Relaxed structures: NaSbO3/PbTi0.75Ge0.25O3 on LSAT(001)

Each layer is strained to the substrate's lattice, and an alloy is one ordered cell. In a superlattice, the layers' middles were held while the interfaces relaxed.

Bulk PbTi0.75Ge0.25O3, strained in its (001) plane, started from a⁻a⁻c⁻ tilts (PbTi0.75Ge0.25O3), relaxed in r2SCAN:
{"group": "P-1", "cell": {"a": 5.463, "b": 5.463, "c": 7.914, "alpha": 90.0, "beta": 90.0, "gamma": 90.0}, "sites": [["Ge", "1h", 0.5, 0.5, 0.5], ["O", "2i", 0, 0.0002, 0.2511], ["O", "2i", 0.2292, 0.7286, 0.0001], ["O", "2i", 0.2482, 0.2605, 0.5001], ["O", "2i", 0.2605, 0.7518, 0.4999], ["O", "2i", 0.2714, 0.2292, 0.9999], ["O", "2i", 0.4999, 0.4998, 0.2553], ["Pb", "2i", 0, 0.5, 0.2526], ["Pb", "2i", 0.5, 0, 0.7474], ["Ti", "1a", 0, 0, 0], ["Ti", "1b", 0, 0, 0.5], ["Ti", "1e", 0.5, 0.5, 0]]}

A superlattice of the two layers (3 Ge, 11 Na, 72 O, 13 Pb, 11 Sb and 10 Ti atoms), relaxed in r2SCAN:
120
Lattice="5.463 0 0 0 5.463 0 -0.0001 -0.0002 46.7917" pbc="T T T"
Sb 0.005 5.447 0.032
Ti 2.705 2.714 0.085
O 3.923 1.194 0.162
O 4.271 3.905 0.167
O 0.43 0.1 1.944
Na 5.447 2.587 1.862
O 2.371 2.794 1.917
Na 2.756 5.306 1.86
O 3.842 1.111 3.51
O 4.35 3.849 3.499
Sb 2.736 2.727 3.843
Sb 5.456 5.461 3.851
O 1.121 1.596 4.177
O 1.606 4.324 4.169
Na 2.689 0.196 5.741
Na 0.041 2.928 5.745
O 3.215 2.606 5.754
O 4.978 5.333 5.757
O 1.126 1.596 7.317
O 1.606 4.328 7.317
Sb 0 0 7.661
Sb 2.732 2.731 7.661
O 3.857 1.135 8.006
O 4.337 3.867 8.006
O 0.48 0.123 9.577
Na 5.423 2.534 9.577
O 2.251 2.854 9.577
Na 2.771 5.265 9.577
O 3.857 1.135 11.148
O 4.337 3.867 11.148
Sb 0 0 11.492
Sb 2.732 2.731 11.492
O 1.126 1.596 11.836
O 1.606 4.328 11.836
Na 2.692 0.198 13.407
O 3.212 2.609 13.407
Na 0.04 2.929 13.407
O 4.983 5.34 13.407
O 1.124 1.597 14.967
O 1.607 4.331 14.994
Sb 5.457 0.004 15.314
Sb 2.732 2.728 15.315
O 3.851 1.13 15.656
O 4.337 3.865 15.664
O 0.446 0.155 17.226
Na 5.435 2.552 17.236
O 2.271 2.811 17.226
Na 2.752 5.264 17.224
O 4.33 3.862 18.824
O 3.822 1.102 18.879
Sb 2.72 2.723 19.145
Sb 5.462 5.459 19.138
O 1.624 4.357 19.333
O 1.082 1.636 19.469
O 3.021 2.748 21.086
O 5.224 5.36 21.084
Pb 2.756 0.045 21.286
Na 0.018 2.812 21.306
O 1.281 1.42 22.966
O 1.36 4.11 23.014
Ti 0.059 0.037 23.08
Ti 2.799 2.767 23.103
O 4.013 1.306 23.181
O 4.086 4.078 23.208
Pb 0.075 2.775 25.049
O 0.049 0.006 25.057
Pb 2.841 0.033 25.097
O 2.614 2.702 25.101
Ti 0.048 0.015 27.021
O 4.068 1.393 26.994
Ge 2.742 2.738 27.025
O 4.038 4.092 26.982
O 1.391 1.374 27.073
O 1.349 4.043 27.055
Pb 2.783 0.006 28.974
Pb 0.012 2.747 28.972
O 2.749 2.733 28.954
O 5.423 5.454 28.986
Ti 0 0 30.962
O 3.98 1.251 30.962
O 1.251 1.483 30.963
Ti 2.731 2.731 30.962
O 4.212 3.98 30.962
O 1.483 4.212 30.963
O 5.462 0 32.95
Pb 2.732 0 32.962
Pb 0 2.731 32.962
O 2.732 2.732 32.982
Ti 0 0 34.92
O 1.425 1.354 34.919
O 4.109 1.425 34.92
Ge 2.731 2.731 34.92
O 1.354 4.038 34.919
O 4.038 4.109 34.92
O 0.001 0 36.889
Pb 2.731 0 36.878
Pb 0 2.731 36.877
O 2.731 2.731 36.857
O 1.261 1.498 38.849
O 1.476 4.23 38.847
Ti 0.002 5.426 38.85
O 4.014 1.307 38.889
Ti 2.72 2.696 38.881
O 4.186 4.037 38.888
O 0.061 0.027 40.855
Pb -0.001 2.683 40.863
O 2.671 2.766 40.883
Pb 2.721 5.413 40.861
O 4.108 1.422 42.733
O 4.061 4.116 42.733
Ge 2.737 2.734 42.836
Ti 5.449 5.46 42.77
O 1.4 1.388 42.86
O 1.379 4.084 42.86
Pb 2.716 0.012 44.742
O 2.875 2.744 44.725
Pb 5.441 2.739 44.743
O 5.31 5.46 44.816
O 1.211 1.526 46.587
O 1.543 4.248 46.595
